Relaxed structures: Pnma Fe3C(010) on F-43m SiC(110)

3 cells of Fe3C(010) on 5 of SiC(110), with [001] along [001]; the film is strained by −0.8% and −4.1% in the plane and +2.7% along its normal. The learned potential PET-MAD placed the film on the substrate, for up to three pairs of terminations. DFT then relaxed up to 6 Å on each side of the interface, with the rest of the substrate held and the rest of the film rigid, and the same atoms of each slab alone.

The interface (84 C, 72 Fe and 60 Si atoms), relaxed in r2SCAN+rVV10:
216
Lattice="0 4.3503 0 -15.3808 0 0 0 0 44.8" pbc="T T F"
C -12.307 1.129 7.101
C -9.231 1.129 7.101
C -6.155 1.129 7.101
C -3.079 1.129 7.101
C -0.002 1.129 7.101
Si -13.846 1.952 7.339
Si -10.77 1.952 7.339
Si -7.694 1.952 7.339
Si -4.618 1.952 7.339
Si -1.542 1.952 7.339
Si -12.306 0.003 8.57
Si -9.23 0.003 8.57
Si -6.154 0.003 8.57
Si -3.077 0.003 8.57
Si -0.001 0.003 8.57
C -13.845 3.291 8.608
C -10.768 3.291 8.608
C -7.692 3.291 8.608
C -4.616 3.291 8.608
C -1.54 3.291 8.608
C -12.306 1.085 10.152
C -9.23 1.085 10.152
C -6.154 1.085 10.152
C -3.078 1.085 10.152
C -0.002 1.085 10.152
Si -13.844 2.173 10.179
Si -10.768 2.173 10.179
Si -7.692 2.173 10.179
Si -4.616 2.173 10.179
Si -1.539 2.173 10.179
Si -12.306 0.003 11.693
Si -9.229 0.003 11.693
Si -6.153 0.003 11.693
Si -3.077 0.003 11.693
Si -0.001 0.003 11.693
C -13.844 3.267 11.697
C -10.768 3.267 11.697
C -7.692 3.267 11.697
C -4.616 3.267 11.697
C -1.54 3.267 11.697
C -12.305 1.088 13.232
C -9.229 1.088 13.232
C -6.152 1.088 13.232
C -3.076 1.088 13.232
C 0 1.088 13.232
Si -13.843 2.175 13.232
Si -10.767 2.175 13.232
Si -7.69 2.175 13.232
Si -4.614 2.175 13.232
Si -1.538 2.175 13.232
Si -12.305 0 14.77
Si -9.229 0 14.77
Si -6.152 0 14.77
Si -3.076 0 14.77
Si 0 0 14.77
C -13.843 3.263 14.77
C -10.767 3.263 14.77
C -7.69 3.263 14.77
C -4.614 3.263 14.77
C -1.538 3.263 14.77
C -12.305 1.088 16.308
C -9.229 1.088 16.308
C -6.152 1.088 16.308
C -3.076 1.088 16.308
C 0 1.088 16.308
Si -13.843 2.175 16.308
Si -10.767 2.175 16.308
Si -7.69 2.175 16.308
Si -4.614 2.175 16.308
Si -1.538 2.175 16.308
Si -12.305 0 17.846
Si -9.229 0 17.846
Si -6.152 0 17.846
Si -3.076 0 17.846
Si 0 0 17.846
C -13.843 3.263 17.846
C -10.767 3.263 17.846
C -7.69 3.263 17.846
C -4.614 3.263 17.846
C -1.538 3.263 17.846
C -12.303 1.094 19.384
C -9.23 1.085 19.391
C -6.151 1.085 19.391
C -3.073 1.088 19.386
C -0.001 1.094 19.379
Si -13.842 2.178 19.379
Si -10.763 2.178 19.392
Si -7.69 2.174 19.383
Si -4.614 2.174 19.386
Si -1.54 2.178 19.386
Si -12.304 0.005 20.922
Si -0.001 0.005 20.911
C -13.843 3.277 20.905
C -10.773 3.27 20.935
C -7.691 3.256 20.913
C -4.605 3.262 20.916
C -1.532 3.269 20.924
Si -9.231 4.348 20.941
Si -6.148 4.341 20.938
Si -3.069 4.349 20.928
C -15.376 1.114 22.442
Si -7.698 2.15 22.447
Si -13.849 2.189 22.43
Si -4.6 2.163 22.45
C -12.318 1.113 22.462
C -9.257 1.1 22.483
C -6.14 1.091 22.48
C -3.051 1.1 22.468
Si -10.78 2.195 22.491
Si -1.524 2.194 22.47
C -7.708 3.318 23.848
C -4.559 3.239 23.949
Si -15.35 0.043 23.989
Si -12.365 0.036 24.01
Si -3.074 0.045 24.045
C -13.878 3.251 23.954
C -10.824 3.279 24.041
C -1.492 3.296 24
Si -6.127 4.31 24.045
Si -9.248 0.016 24.068
Fe -15.292 2.22 25.408
Fe -12.693 2.276 25.371
Fe -2.636 2.334 25.408
Fe -10.191 2.017 25.536
Fe -5.201 2.141 25.523
Fe -7.591 2.522 25.577
Fe -13.79 0.375 26.202
Fe -11.258 4.247 26.219
Fe -1.038 4.337 26.209
Fe -3.516 0.396 26.395
Fe -8.592 0.491 26.432
Fe -6.138 4.341 26.438
C -15.264 0.977 27.509
Fe -1.575 2.066 27.532
C -10.134 0.988 27.566
Fe -11.862 2.001 27.607
Fe -14.394 2.722 27.553
Fe -9.314 2.798 27.61
Fe -4.144 2.774 27.616
C -4.994 1.024 27.655
Fe -6.704 2.048 27.711
C -12.68 3.768 27.656
C -2.428 3.817 27.749
C -7.57 3.771 27.753
Fe -13.755 0.574 28.799
Fe -11.167 4.23 28.841
Fe -0.882 4.248 28.832
Fe -8.614 0.639 28.902
Fe -3.471 0.638 28.889
Fe -6.018 4.234 28.921
Fe -10.396 2.08 29.721
Fe -5.252 2.081 29.735
Fe -0.116 2.096 29.701
Fe -12.951 2.788 29.707
Fe -7.833 2.806 29.738
Fe -2.686 2.807 29.719
Fe -12.259 0.644 30.963
Fe -7.132 0.644 30.963
Fe -2.005 0.644 30.963
C -13.985 1.625 30.963
C -8.858 1.625 30.963
C -3.731 1.625 30.963
C -11.421 3.257 30.963
C -6.294 3.257 30.963
C -1.167 3.257 30.963
Fe -14.823 4.237 30.963
Fe -9.696 4.237 30.963
Fe -4.569 4.237 30.963
Fe -10.398 2.06 32.226
Fe -5.271 2.06 32.226
Fe -0.144 2.06 32.226
Fe -12.961 2.821 32.226
Fe -7.834 2.821 32.226
Fe -2.707 2.821 32.226
Fe -13.728 0.646 33.048
Fe -8.601 0.646 33.048
Fe -3.474 0.646 33.048
Fe -11.165 4.235 33.048
Fe -6.038 4.235 33.048
Fe -0.911 4.235 33.048
C -15.268 1.081 34.311
C -10.141 1.081 34.311
C -5.014 1.081 34.311
Fe -11.867 2.062 34.311
Fe -6.74 2.062 34.311
Fe -1.613 2.062 34.311
Fe -14.43 2.819 34.311
Fe -9.303 2.819 34.311
Fe -4.176 2.819 34.311
C -12.705 3.8 34.311
C -7.578 3.8 34.311
C -2.451 3.8 34.311
Fe -13.728 0.646 35.575
Fe -8.601 0.646 35.575
Fe -3.474 0.646 35.575
Fe -11.165 4.235 35.575
Fe -6.038 4.235 35.575
Fe -0.911 4.235 35.575
Fe -10.398 2.06 36.396
Fe -5.271 2.06 36.396
Fe -0.144 2.06 36.396
Fe -12.961 2.821 36.396
Fe -7.834 2.821 36.396
Fe -2.707 2.821 36.396
Fe -12.259 0.644 37.66
Fe -7.132 0.644 37.66
Fe -2.005 0.644 37.66
C -13.985 1.625 37.66
C -8.858 1.625 37.66
C -3.731 1.625 37.66
C -11.421 3.257 37.66
C -6.294 3.257 37.66
C -1.167 3.257 37.66
Fe -14.823 4.237 37.66
Fe -9.696 4.237 37.66
Fe -4.569 4.237 37.66

The strained slab of Pnma Fe3C(010) alone (24 C and 72 Fe atoms), relaxed in r2SCAN+rVV10:
96
Lattice="0 4.3503 0 -15.3808 0 0 0 0 25.6" pbc="T T F"
Fe -15.325 2.188 6.718
Fe -10.198 2.188 6.718
Fe -5.072 2.188 6.718
Fe -12.764 2.775 6.717
Fe -7.637 2.775 6.717
Fe -2.51 2.775 6.717
Fe -11.098 0.019 7.569
Fe -5.971 0.019 7.569
Fe -0.844 0.019 7.569
Fe -13.662 0.59 7.568
Fe -8.535 0.59 7.568
Fe -3.408 0.59 7.568
Fe -11.761 2.094 8.772
Fe -6.634 2.094 8.772
Fe -1.507 2.094 8.772
Fe -14.324 2.865 8.774
Fe -9.197 2.865 8.774
Fe -4.07 2.865 8.774
C -15.149 1.093 8.921
C -10.022 1.093 8.921
C -4.895 1.093 8.921
C -12.586 3.866 8.921
C -7.459 3.866 8.921
C -2.332 3.866 8.921
Fe -13.625 0.684 10.097
Fe -8.498 0.684 10.097
Fe -3.371 0.684 10.097
Fe -11.062 4.276 10.098
Fe -5.935 4.276 10.098
Fe -0.808 4.276 10.098
Fe -10.276 2.126 10.92
Fe -5.149 2.126 10.92
Fe -0.022 2.126 10.92
Fe -12.839 2.833 10.92
Fe -7.712 2.833 10.92
Fe -2.586 2.833 10.92
Fe -12.148 0.683 12.168
Fe -7.021 0.683 12.168
Fe -1.894 0.683 12.168
C -13.873 1.664 12.168
C -8.746 1.664 12.168
C -3.619 1.664 12.168
C -11.309 3.296 12.168
C -6.182 3.296 12.168
C -1.056 3.296 12.168
Fe -14.711 4.277 12.168
Fe -9.584 4.277 12.168
Fe -4.457 4.277 12.168
Fe -10.286 2.099 13.432
Fe -5.159 2.099 13.432
Fe -0.032 2.099 13.432
Fe -12.849 2.861 13.432
Fe -7.722 2.861 13.432
Fe -2.595 2.861 13.432
Fe -13.617 0.685 14.253
Fe -8.49 0.685 14.253
Fe -3.363 0.685 14.253
Fe -11.053 4.274 14.253
Fe -5.926 4.274 14.253
Fe -0.799 4.274 14.253
C -15.156 1.121 15.517
C -10.03 1.121 15.517
C -4.903 1.121 15.517
Fe -11.755 2.102 15.517
Fe -6.628 2.102 15.517
Fe -1.501 2.102 15.517
Fe -14.318 2.858 15.517
Fe -9.191 2.858 15.517
Fe -4.065 2.858 15.517
C -12.593 3.839 15.517
C -7.466 3.839 15.517
C -2.339 3.839 15.517
Fe -13.617 0.685 16.78
Fe -8.49 0.685 16.78
Fe -3.363 0.685 16.78
Fe -11.053 4.274 16.78
Fe -5.926 4.274 16.78
Fe -0.799 4.274 16.78
Fe -10.286 2.099 17.602
Fe -5.159 2.099 17.602
Fe -0.032 2.099 17.602
Fe -12.849 2.861 17.602
Fe -7.722 2.861 17.602
Fe -2.595 2.861 17.602
Fe -12.148 0.683 18.865
Fe -7.021 0.683 18.865
Fe -1.894 0.683 18.865
C -13.873 1.664 18.865
C -8.746 1.664 18.865
C -3.619 1.664 18.865
C -11.309 3.296 18.865
C -6.182 3.296 18.865
C -1.056 3.296 18.865
Fe -14.711 4.277 18.865
Fe -9.584 4.277 18.865
Fe -4.457 4.277 18.865

The interface (84 C, 72 Fe and 60 Si atoms), relaxed in r2SCAN+rVV10:
216
Lattice="0 4.3503 0 -15.3808 0 0 0 0 44.8" pbc="T T F"
C -12.307 1.129 6.904
C -9.231 1.129 6.904
C -6.155 1.129 6.904
C -3.079 1.129 6.904
C -0.002 1.129 6.904
Si -13.846 1.952 7.142
Si -10.77 1.952 7.142
Si -7.694 1.952 7.142
Si -4.618 1.952 7.142
Si -1.542 1.952 7.142
Si -12.306 0.003 8.373
Si -9.23 0.003 8.373
Si -6.154 0.003 8.373
Si -3.077 0.003 8.373
Si -0.001 0.003 8.373
C -13.845 3.291 8.411
C -10.768 3.291 8.411
C -7.692 3.291 8.411
C -4.616 3.291 8.411
C -1.54 3.291 8.411
C -12.306 1.085 9.955
C -9.23 1.085 9.955
C -6.154 1.085 9.955
C -3.078 1.085 9.955
C -0.002 1.085 9.955
Si -13.844 2.173 9.982
Si -10.768 2.173 9.982
Si -7.692 2.173 9.982
Si -4.616 2.173 9.982
Si -1.539 2.173 9.982
Si -12.306 0.003 11.496
Si -9.229 0.003 11.496
Si -6.153 0.003 11.496
Si -3.077 0.003 11.496
Si -0.001 0.003 11.496
C -13.844 3.267 11.5
C -10.768 3.267 11.5
C -7.692 3.267 11.5
C -4.616 3.267 11.5
C -1.54 3.267 11.5
C -12.305 1.088 13.035
C -9.229 1.088 13.035
C -6.152 1.088 13.035
C -3.076 1.088 13.035
C 0 1.088 13.035
Si -13.843 2.175 13.035
Si -10.767 2.175 13.035
Si -7.69 2.175 13.035
Si -4.614 2.175 13.035
Si -1.538 2.175 13.035
Si -12.305 0 14.573
Si -9.229 0 14.573
Si -6.152 0 14.573
Si -3.076 0 14.573
Si 0 0 14.573
C -13.843 3.263 14.573
C -10.767 3.263 14.573
C -7.69 3.263 14.573
C -4.614 3.263 14.573
C -1.538 3.263 14.573
C -12.305 1.088 16.111
C -9.229 1.088 16.111
C -6.152 1.088 16.111
C -3.076 1.088 16.111
C 0 1.088 16.111
Si -13.843 2.175 16.111
Si -10.767 2.175 16.111
Si -7.69 2.175 16.111
Si -4.614 2.175 16.111
Si -1.538 2.175 16.111
Si -12.305 0 17.649
Si -9.229 0 17.649
Si -6.152 0 17.649
Si -3.076 0 17.649
Si 0 0 17.649
C -13.843 3.263 17.649
C -10.767 3.263 17.649
C -7.69 3.263 17.649
C -4.614 3.263 17.649
C -1.538 3.263 17.649
C -12.306 1.087 19.195
C -9.228 1.087 19.191
C -6.152 1.091 19.185
C -3.075 1.094 19.191
C -0.002 1.09 19.193
Si -13.844 2.177 19.19
Si -10.768 2.175 19.185
Si -7.692 2.174 19.184
Si -4.614 2.178 19.18
Si -1.537 2.181 19.196
Si -3.078 0.005 20.728
Si -0.004 0.008 20.742
C -13.847 3.263 20.726
C -10.764 3.263 20.716
C -7.688 3.261 20.717
C -4.614 3.272 20.708
C -1.546 3.275 20.741
Si -12.308 4.345 20.741
Si -9.224 4.34 20.726
Si -6.155 4.348 20.718
C -6.154 1.108 22.249
Si -10.755 2.162 22.245
Si -4.624 2.184 22.235
C -12.298 1.097 22.287
C -9.217 1.09 22.263
C -3.091 1.111 22.272
C -0.028 1.126 22.275
Si -13.85 2.181 22.277
Si -7.692 2.184 22.262
Si -1.56 2.206 22.3
C -4.656 3.249 23.748
C -13.877 3.374 23.697
Si -9.254 0.049 23.837
Si -6.15 0.024 23.81
Si -3.149 0.056 23.835
Si -0.052 0.058 23.847
C -10.712 3.199 23.757
C -7.664 3.287 23.773
Si -12.234 4.305 23.846
C -1.6 3.279 23.875
Fe -6.072 2.147 25.173
Fe -0.995 1.869 25.329
Fe -11.283 2.014 25.347
Fe -3.485 2.546 25.318
Fe -8.747 2.62 25.35
Fe -13.696 2.725 25.468
Fe -9.317 0.532 26.336
Fe -4.144 0.501 26.28
Fe -6.704 4.199 26.342
Fe -14.527 0.582 26.423
Fe -1.613 4.052 26.385
Fe -11.904 4.189 26.385
C -7.603 1.552 26.551
C -15.237 3.101 26.646
C -4.998 3.13 26.601
C -12.754 1.497 26.731
C -2.455 1.463 26.683
C -10.199 3.198 26.664
Fe -6.078 2.001 27.714
Fe -0.924 1.929 27.8
Fe -11.174 1.965 27.794
Fe -8.61 2.733 27.758
Fe -3.503 2.68 27.778
Fe -13.75 2.729 27.873
Fe -7.828 0.538 28.536
Fe -5.25 4.192 28.535
Fe -12.949 0.534 28.596
Fe -2.708 0.503 28.572
Fe -0.146 4.146 28.588
Fe -10.385 4.173 28.562
C -6.329 0.948 29.836
C -11.443 0.959 29.835
C -1.204 0.952 29.844
Fe -9.682 1.946 29.842
Fe -4.586 1.947 29.832
Fe -2.011 2.745 29.837
Fe -7.121 2.76 29.822
C -14.009 3.73 29.843
C -8.882 3.747 29.828
C -3.763 3.728 29.849
Fe -14.83 1.932 29.88
Fe -12.237 2.761 29.864
Fe -12.968 0.552 31.097
Fe -7.841 0.552 31.097
Fe -2.714 0.552 31.097
Fe -10.405 4.142 31.097
Fe -5.278 4.142 31.097
Fe -0.151 4.142 31.097
Fe -11.172 1.967 31.919
Fe -6.045 1.967 31.919
Fe -0.918 1.967 31.919
Fe -13.736 2.728 31.919
Fe -8.609 2.728 31.919
Fe -3.482 2.728 31.919
Fe -14.437 0.55 33.182
Fe -9.311 0.55 33.182
Fe -4.184 0.55 33.182
C -12.712 1.531 33.182
C -7.585 1.531 33.182
C -2.458 1.531 33.182
C -15.276 3.163 33.182
C -10.149 3.163 33.182
C -5.022 3.163 33.182
Fe -11.874 4.144 33.182
Fe -6.747 4.144 33.182
Fe -1.62 4.144 33.182
Fe -11.172 1.967 34.446
Fe -6.045 1.967 34.446
Fe -0.918 1.967 34.446
Fe -13.736 2.728 34.446
Fe -8.609 2.728 34.446
Fe -3.482 2.728 34.446
Fe -12.968 0.552 35.267
Fe -7.841 0.552 35.267
Fe -2.714 0.552 35.267
Fe -10.405 4.142 35.267
Fe -5.278 4.142 35.267
Fe -0.151 4.142 35.267
C -11.428 0.988 36.531
C -6.301 0.988 36.531
C -1.175 0.988 36.531
Fe -14.83 1.969 36.531
Fe -9.703 1.969 36.531
Fe -4.576 1.969 36.531
Fe -12.267 2.725 36.531
Fe -7.14 2.725 36.531
Fe -2.013 2.725 36.531
C -13.992 3.706 36.531
C -8.865 3.706 36.531
C -3.738 3.706 36.531
Fe -12.968 0.552 37.794
Fe -7.841 0.552 37.794
Fe -2.714 0.552 37.794
Fe -10.405 4.142 37.794
Fe -5.278 4.142 37.794
Fe -0.151 4.142 37.794

The strained slab of Pnma Fe3C(010) alone (24 C and 72 Fe atoms), relaxed in r2SCAN+rVV10:
96
Lattice="0 4.3503 0 -15.3808 0 0 0 0 25.6" pbc="T T F"
Fe -11.27 1.927 6.635
Fe -6.144 1.927 6.635
Fe -1.017 1.927 6.635
Fe -13.834 2.867 6.636
Fe -8.708 2.867 6.636
Fe -3.581 2.867 6.636
Fe -14.531 0.648 7.695
Fe -9.404 0.648 7.695
Fe -4.277 0.648 7.695
Fe -11.969 4.146 7.695
Fe -6.842 4.146 7.695
Fe -1.715 4.146 7.695
C -12.794 1.568 7.844
C -7.667 1.568 7.844
C -2.54 1.568 7.844
C -15.358 3.226 7.845
C -10.231 3.226 7.845
C -5.104 3.226 7.845
Fe -11.246 2.008 9.074
Fe -6.119 2.008 9.074
Fe -0.992 2.008 9.074
Fe -13.809 2.786 9.073
Fe -8.682 2.786 9.073
Fe -3.556 2.786 9.073
Fe -13.04 0.589 9.862
Fe -7.913 0.589 9.862
Fe -2.786 0.589 9.862
Fe -10.476 4.204 9.862
Fe -5.349 4.204 9.862
Fe -0.222 4.204 9.862
C -11.526 1.002 11.136
C -6.4 1.002 11.136
C -1.273 1.002 11.136
Fe -14.904 1.994 11.14
Fe -9.777 1.994 11.14
Fe -4.65 1.994 11.14
Fe -12.341 2.8 11.14
Fe -7.214 2.8 11.14
Fe -2.087 2.8 11.14
C -14.09 3.792 11.137
C -8.963 3.792 11.137
C -3.836 3.792 11.137
Fe -13.044 0.602 12.389
Fe -7.917 0.602 12.389
Fe -2.79 0.602 12.389
Fe -10.481 4.192 12.389
Fe -5.354 4.192 12.389
Fe -0.227 4.192 12.389
Fe -11.248 2.016 13.211
Fe -6.121 2.016 13.211
Fe -0.994 2.016 13.211
Fe -13.811 2.777 13.211
Fe -8.684 2.777 13.211
Fe -3.558 2.777 13.211
Fe -14.513 0.6 14.474
Fe -9.386 0.6 14.474
Fe -4.259 0.6 14.474
C -12.788 1.581 14.474
C -7.661 1.581 14.474
C -2.534 1.581 14.474
C -15.351 3.213 14.474
C -10.224 3.213 14.474
C -5.097 3.213 14.474
Fe -11.95 4.194 14.474
Fe -6.823 4.194 14.474
Fe -1.696 4.194 14.474
Fe -11.248 2.016 15.738
Fe -6.121 2.016 15.738
Fe -0.994 2.016 15.738
Fe -13.811 2.777 15.738
Fe -8.684 2.777 15.738
Fe -3.558 2.777 15.738
Fe -13.044 0.602 16.559
Fe -7.917 0.602 16.559
Fe -2.79 0.602 16.559
Fe -10.481 4.192 16.559
Fe -5.354 4.192 16.559
Fe -0.227 4.192 16.559
C -11.504 1.038 17.823
C -6.377 1.038 17.823
C -1.25 1.038 17.823
Fe -14.906 2.019 17.823
Fe -9.779 2.019 17.823
Fe -4.652 2.019 17.823
Fe -12.342 2.775 17.823
Fe -7.215 2.775 17.823
Fe -2.088 2.775 17.823
C -14.068 3.756 17.823
C -8.941 3.756 17.823
C -3.814 3.756 17.823
Fe -13.044 0.602 19.086
Fe -7.917 0.602 19.086
Fe -2.79 0.602 19.086
Fe -10.481 4.192 19.086
Fe -5.354 4.192 19.086
Fe -0.227 4.192 19.086
